Relaxed structures: P63/mmc Mg(0001) on Cmcm V2B3(111)

9 cells of Mg(0001) on 2 of V2B3(111), with [5-4-10] along [10-1]; the film is strained by +5.0% and −3.3% in the plane and −0.6% along its normal. The learned potential PET-MAD placed the film on the substrate, for up to three pairs of terminations. DFT then relaxed up to 6 Å on each side of the interface, with the rest of the substrate held and the rest of the film rigid, and the same atoms of each slab alone.

The interface (B60Mg45V40), relaxed in r2SCAN+rVV10:
145
Lattice="8.4691 0 0 -1.0771 9.2248 0 0 0 35.84" pbc="T T F"
B 0.35 1.733 6.863
B 4.585 1.733 6.863
V 2.385 2.532 7.104
V 6.619 2.532 7.104
B 0.339 3.371 7.066
B 4.574 3.371 7.066
B 3.466 0.675 7.562
B 7.701 0.675 7.562
B 2.45 8.228 7.61
B 6.685 8.228 7.61
V 0.264 9.149 7.793
V 4.498 9.149 7.793
B 3.487 4.262 8.051
B 7.722 4.262 8.051
V 1.365 4.86 8.297
V 5.6 4.86 8.297
B 1.356 7.185 8.382
B 5.59 7.185 8.382
V -0.763 6.541 8.482
V 3.471 6.541 8.482
B 2.498 1.451 8.94
B 6.733 1.451 8.94
V 0.366 2.308 9.084
V 4.601 2.308 9.084
B 2.494 3.181 9.138
B 6.729 3.181 9.138
B 0.364 7.985 9.667
B 4.598 7.985 9.667
V 2.477 8.856 9.811
V 6.712 8.856 9.811
B 1.438 0.477 9.886
B 5.672 0.477 9.886
B 1.439 3.981 10.281
B 5.673 3.981 10.281
V 3.56 4.656 10.349
V 7.795 4.656 10.349
V 1.44 6.278 10.529
V 5.675 6.278 10.529
B -0.68 6.946 10.614
B 3.554 6.946 10.614
B 0.407 1.22 11.042
B 4.642 1.22 11.042
V 2.53 2.067 11.141
V 6.765 2.067 11.141
B 0.406 2.933 11.234
B 4.641 2.933 11.234
B 2.527 7.75 11.778
B 6.761 7.75 11.778
V 0.41 8.607 11.877
V 4.644 8.607 11.877
B 3.604 0.238 11.976
B 7.839 0.238 11.976
B 3.603 3.749 12.377
B 7.838 3.746 12.38
V 1.494 4.407 12.453
V 5.73 4.405 12.454
V -0.628 6.032 12.631
V 3.604 6.034 12.634
B 1.481 6.691 12.715
B 5.715 6.696 12.709
B 2.568 0.973 13.134
B 6.808 0.973 13.146
V 0.449 1.831 13.245
V 4.686 1.831 13.238
B 2.568 2.69 13.327
B 6.805 2.686 13.337
B 0.444 7.507 13.886
B 4.679 7.507 13.89
V 2.563 8.374 13.979
V 6.797 8.369 13.981
B 1.511 0.001 14.08
B 4.676 9.222 14.087
B 1.518 3.486 14.475
B 5.755 3.488 14.483
V 3.657 4.175 14.545
V 7.886 4.177 14.545
V 5.759 5.782 14.722
V 1.517 5.786 14.751
B -0.614 6.468 14.831
B 3.614 6.471 14.827
B 0.507 0.727 15.331
B 4.726 0.721 15.299
V 2.642 1.588 15.261
V 6.869 1.593 15.304
B 0.514 2.43 15.528
B 4.741 2.433 15.495
V 0.482 8.092 15.986
V 4.711 8.096 16.015
B 2.598 7.277 16.143
B 6.842 7.29 16.139
B 2.547 8.978 16.196
B 6.812 8.988 16.201
B 3.654 3.255 16.567
B 7.9 3.289 16.559
V 1.587 3.951 16.583
V 5.794 3.951 16.626
V -0.569 5.504 16.804
V 3.677 5.49 16.759
B 5.74 6.181 16.849
B 1.525 6.187 16.984
Mg 4.819 1.276 17.659
Mg 1.358 1.328 17.77
Mg 6.069 8.833 18.538
Mg 3.211 7.529 18.564
Mg 7.279 2.899 18.78
Mg 0.223 7.601 18.754
Mg 3.786 3.704 18.901
Mg 1.117 4.902 19.057
Mg 6.119 5.718 19.056
Mg 2.652 0.297 20.921
Mg 8.126 1.221 21.199
Mg 5.176 2.255 21.211
Mg 4.432 8.434 21.329
Mg 2.118 3.271 21.395
Mg 7.662 4.351 21.441
Mg 1.791 6.514 21.413
Mg 7.26 7.403 21.383
Mg 4.604 5.333 21.471
Mg 4.239 0.692 23.893
Mg 1.296 1.717 23.893
Mg 6.822 2.742 23.893
Mg 3.88 3.767 23.893
Mg 0.937 4.792 23.893
Mg 6.463 5.817 23.893
Mg 3.521 6.842 23.893
Mg 0.578 7.867 23.893
Mg 6.104 8.892 23.893
Mg 2.509 0.22 26.463
Mg 8.036 1.245 26.463
Mg 5.093 2.27 26.463
Mg 2.15 3.295 26.463
Mg 7.677 4.32 26.463
Mg 4.734 5.345 26.463
Mg 1.791 6.37 26.463
Mg 7.318 7.395 26.463
Mg 4.375 8.42 26.463
Mg 4.229 0.706 29.059
Mg 1.286 1.73 29.059
Mg 6.813 2.755 29.059
Mg 3.87 3.78 29.059
Mg 0.927 4.805 29.059
Mg 6.454 5.83 29.059
Mg 3.511 6.855 29.059
Mg 0.568 7.88 29.059
Mg 6.095 8.905 29.059

The strained slab of P63/mmc Mg(0001) alone (Mg45), relaxed in r2SCAN+rVV10:
45
Lattice="8.4691 0 0 -1.0771 9.2248 0 0 0 24" pbc="T T F"
Mg 4.206 0.722 6.835
Mg 1.264 1.748 6.836
Mg 6.79 2.771 6.834
Mg 3.847 3.796 6.833
Mg 0.906 4.823 6.836
Mg 6.432 5.846 6.835
Mg 3.489 6.872 6.835
Mg 0.546 7.897 6.838
Mg 6.072 8.921 6.834
Mg 8.011 1.263 9.45
Mg 7.653 4.338 9.45
Mg 4.709 5.364 9.449
Mg 2.485 0.24 9.451
Mg 5.07 2.29 9.451
Mg 2.127 3.315 9.45
Mg 1.766 6.39 9.45
Mg 7.292 7.413 9.45
Mg 4.35 8.44 9.451
Mg 4.202 0.726 12.005
Mg 1.26 1.751 12.005
Mg 6.786 2.776 12.005
Mg 3.844 3.801 12.005
Mg 0.901 4.826 12.005
Mg 6.427 5.851 12.005
Mg 3.485 6.876 12.005
Mg 0.542 7.901 12.005
Mg 6.068 8.926 12.005
Mg 2.473 0.254 14.575
Mg 8 1.279 14.575
Mg 5.057 2.304 14.575
Mg 2.114 3.329 14.575
Mg 7.641 4.354 14.575
Mg 4.698 5.379 14.575
Mg 1.755 6.404 14.575
Mg 7.282 7.429 14.575
Mg 4.339 8.454 14.575
Mg 4.193 0.74 17.171
Mg 1.25 1.765 17.171
Mg 6.777 2.79 17.171
Mg 3.834 3.815 17.171
Mg 0.891 4.84 17.171
Mg 6.418 5.865 17.171
Mg 3.475 6.89 17.171
Mg 0.532 7.915 17.171
Mg 6.059 8.94 17.171

The interface (B60Mg45V40), relaxed in r2SCAN+rVV10:
145
Lattice="8.4691 0 0 -1.0771 9.2248 0 0 0 35.84" pbc="T T F"
B 2.465 8.271 6.965
B 6.7 8.271 6.965
B 3.552 0.688 7.136
B 7.786 0.688 7.136
V 0.275 9.077 7.198
V 4.509 9.077 7.198
B 3.519 4.312 7.551
B 7.754 4.312 7.551
V 1.351 4.917 7.699
V 5.585 4.917 7.699
B 1.377 7.193 7.727
B 5.611 7.193 7.727
V -0.743 6.535 7.836
V 3.492 6.535 7.836
B 2.445 1.502 8.111
B 6.679 1.502 8.111
B 2.454 3.199 8.323
B 6.688 3.199 8.323
V 0.326 2.304 8.407
V 4.561 2.304 8.407
B 0.378 7.993 9.036
B 4.612 7.993 9.036
B 1.461 0.499 9.228
B 5.695 0.499 9.228
V 2.482 8.857 9.175
V 6.717 8.857 9.175
B 1.448 3.961 9.617
B 5.683 3.961 9.617
V 3.553 4.654 9.717
V 7.788 4.654 9.717
V 1.443 6.272 9.877
V 5.677 6.272 9.877
B -0.676 6.95 9.966
B 3.558 6.95 9.966
B 0.398 1.225 10.363
B 4.633 1.225 10.363
V 2.522 2.077 10.461
V 6.756 2.077 10.461
B 0.396 2.933 10.556
B 4.631 2.933 10.556
B 2.524 7.753 11.13
B 6.758 7.753 11.13
V 0.411 8.616 11.235
V 4.646 8.616 11.235
B 3.603 0.242 11.326
B 7.837 0.242 11.326
B 3.604 3.745 11.719
B 7.839 3.745 11.719
V 1.487 4.403 11.795
V 5.721 4.403 11.795
V -0.633 6.036 11.971
V 3.596 6.036 11.969
B 5.712 6.694 12.045
B 1.479 6.691 12.057
B 2.561 0.985 12.472
B 6.795 0.984 12.462
V 0.437 1.834 12.566
V 4.67 1.832 12.563
B 2.554 2.692 12.668
B 6.792 2.695 12.657
B 0.446 7.501 13.224
B 4.681 7.502 13.216
V 2.564 8.364 13.319
V 6.801 8.36 13.315
B 0.443 9.22 13.416
B 4.676 9.219 13.408
B 5.752 3.499 13.836
B 1.519 3.501 13.859
V 3.635 4.163 13.927
V 7.878 4.166 13.932
V 5.763 5.786 14.037
V 1.518 5.79 14.073
B 3.625 6.46 14.148
B -0.602 6.459 14.163
B 0.461 0.727 14.556
B 4.695 0.727 14.555
V 6.833 1.585 14.624
V 2.601 1.575 14.681
B 4.699 2.449 14.777
B 0.471 2.452 14.794
V 4.744 8.114 15.344
B 2.619 7.246 15.398
B 6.857 7.241 15.409
V 0.507 8.121 15.354
B 2.609 8.947 15.586
B 6.855 8.924 15.592
V 5.795 3.919 15.989
B 3.682 3.232 16.05
B 7.912 3.251 16.074
V 1.568 3.908 16.061
V 3.693 5.524 16.108
V -0.559 5.541 16.166
B 5.757 6.173 16.157
B 1.545 6.206 16.272
B 6.815 0.458 16.579
V 0.482 1.303 16.619
V 4.774 1.315 16.636
B 2.604 0.444 16.724
B 6.839 2.111 16.813
B 2.631 2.13 16.941
Mg 3.205 7.729 17.772
Mg 0.009 8.228 18.203
Mg 3.89 3.896 18.358
Mg 5.968 6.419 18.427
Mg 7.124 3.724 18.475
Mg 1.22 5.491 18.524
Mg 6.83 0.66 18.867
Mg 1.189 2.494 18.966
Mg 3.611 0.954 19.059
Mg 1.618 7.323 20.998
Mg 7.529 5.186 21.146
Mg 4.497 6.099 21.114
Mg 7.069 8.203 21.138
Mg 4.917 3.028 21.187
Mg 7.794 2.118 21.339
Mg 2.023 4.174 21.258
Mg 4.173 9.164 21.356
Mg 2.188 1.047 21.465
Mg 6.974 0.461 23.794
Mg 4.032 1.486 23.794
Mg 1.089 2.511 23.794
Mg 6.615 3.536 23.794
Mg 3.673 4.561 23.794
Mg 0.73 5.586 23.794
Mg 6.256 6.611 23.794
Mg 3.314 7.636 23.794
Mg 0.371 8.661 23.794
Mg 2.302 1.014 26.364
Mg 7.829 2.039 26.364
Mg 4.886 3.064 26.364
Mg 1.943 4.089 26.364
Mg 7.47 5.114 26.364
Mg 4.527 6.139 26.364
Mg 1.584 7.164 26.364
Mg 7.111 8.189 26.364
Mg 4.168 9.214 26.364
Mg 6.965 0.474 28.961
Mg 4.022 1.499 28.961
Mg 1.079 2.524 28.961
Mg 6.606 3.549 28.961
Mg 3.663 4.574 28.961
Mg 0.72 5.599 28.961
Mg 6.247 6.624 28.961
Mg 3.304 7.649 28.961
Mg 0.361 8.674 28.961

The interface (B60Mg45V40), relaxed in r2SCAN+rVV10:
145
Lattice="8.4691 0 0 -1.0771 9.2248 0 0 0 35.84" pbc="T T F"
B 3.54 4.279 6.975
B 7.775 4.279 6.975
V 1.37 4.916 7.132
V 5.605 4.916 7.132
V 3.477 6.466 7.308
V 7.711 6.466 7.308
B 1.406 7.122 7.297
B 5.641 7.122 7.297
B 2.53 1.464 7.705
B 6.764 1.464 7.705
B 2.466 3.137 7.684
B 6.701 3.137 7.684
V 0.326 2.367 7.897
V 4.561 2.367 7.897
B 0.335 8.017 8.307
B 4.569 8.017 8.307
B 1.4 0.497 8.471
B 5.635 0.497 8.471
V 2.437 8.862 8.581
V 6.671 8.862 8.581
B 1.455 3.959 9.047
B 5.69 3.959 9.047
V 3.554 4.658 9.149
V 7.789 4.658 9.149
V 1.431 6.266 9.329
V 5.665 6.266 9.329
B -0.672 6.972 9.389
B 3.563 6.972 9.389
B 0.412 1.213 9.769
B 4.647 1.213 9.769
V 2.52 2.072 9.912
V 6.755 2.072 9.912
B 0.401 2.928 9.989
B 4.635 2.928 9.989
B 2.51 7.759 10.532
B 6.744 7.759 10.532
V 0.4 8.615 10.634
V 4.635 8.615 10.634
B 3.592 0.244 10.722
B 7.827 0.244 10.722
B 3.6 3.741 11.149
B 7.835 3.741 11.149
V 1.481 4.409 11.227
V 5.715 4.409 11.227
V -0.639 6.037 11.412
V 3.596 6.037 11.412
B 1.481 6.705 11.486
B 5.715 6.705 11.486
B 2.564 0.976 11.884
B 6.798 0.976 11.884
V 0.446 1.832 11.982
V 4.681 1.832 11.982
B 2.557 2.688 12.082
B 6.792 2.688 12.088
B 0.434 7.514 12.638
B 4.67 7.513 12.637
V 2.549 8.37 12.722
V 6.786 8.372 12.727
B 0.432 9.222 12.818
B 4.669 9.222 12.819
B 1.522 3.498 13.25
B 5.761 3.5 13.264
V 3.646 4.154 13.335
V 7.874 4.158 13.343
V 1.515 5.798 13.514
V 5.75 5.796 13.52
B -0.601 6.458 13.598
B 3.634 6.45 13.595
B 0.475 0.743 13.979
B 4.711 0.742 13.976
V 2.608 1.595 14.055
V 6.842 1.594 14.071
B 0.476 2.463 14.191
B 4.714 2.458 14.193
B 2.584 7.254 14.729
B 6.813 7.264 14.743
V 0.469 8.142 14.816
V 4.711 8.133 14.806
B 2.561 8.986 14.906
B 6.806 8.988 14.926
B 3.7 3.242 15.444
V 1.606 3.913 15.389
V 5.823 3.903 15.425
B 7.96 3.272 15.482
V -0.544 5.583 15.606
V 3.694 5.56 15.621
B 1.591 6.154 15.834
B 5.798 6.194 15.798
V 0.535 1.303 16.069
V 4.756 1.298 16.085
B 2.639 0.509 16.218
B 6.892 0.534 16.225
B 2.598 2.176 16.223
B 6.895 2.215 16.284
V 2.634 7.919 16.735
B 0.529 7.06 16.791
V 6.856 7.907 16.803
B 4.719 7.082 16.857
B 4.676 8.76 16.974
B 0.487 8.715 17.089
Mg 3.625 3.4 17.877
Mg 0.212 3.691 17.869
Mg 5.978 5.272 18.049
Mg 2.686 5.965 18.526
Mg 6.118 1.92 18.555
Mg 3.35 0.459 18.725
Mg 0.313 0.709 18.826
Mg -0.089 7.01 19.004
Mg 5.177 8.005 19.099
Mg 1.583 2.583 20.971
Mg 7.107 3.626 20.983
Mg 4.155 4.638 20.973
Mg 4.457 1.599 21.29
Mg 1.124 5.573 21.272
Mg 3.507 7.678 21.347
Mg 0.685 8.769 21.337
Mg 7.269 0.545 21.36
Mg 6.574 6.643 21.36
Mg 0.596 0.968 23.792
Mg 6.122 1.993 23.792
Mg 3.179 3.018 23.792
Mg 0.237 4.043 23.792
Mg 5.763 5.068 23.792
Mg 2.82 6.093 23.792
Mg -0.122 7.118 23.792
Mg 5.404 8.143 23.792
Mg 2.461 9.168 23.792
Mg 7.336 0.496 26.363
Mg 4.393 1.521 26.363
Mg 1.45 2.546 26.363
Mg 6.976 3.571 26.363
Mg 4.034 4.596 26.363
Mg 1.091 5.621 26.363
Mg 6.617 6.646 26.363
Mg 3.675 7.671 26.363
Mg 0.732 8.696 26.363
Mg 0.586 0.982 28.959
Mg 6.113 2.007 28.959
Mg 3.17 3.032 28.959
Mg 0.227 4.057 28.959
Mg 5.754 5.082 28.959
Mg 2.811 6.106 28.959
Mg -0.132 7.131 28.959
Mg 5.395 8.156 28.959
Mg 2.452 9.181 28.959
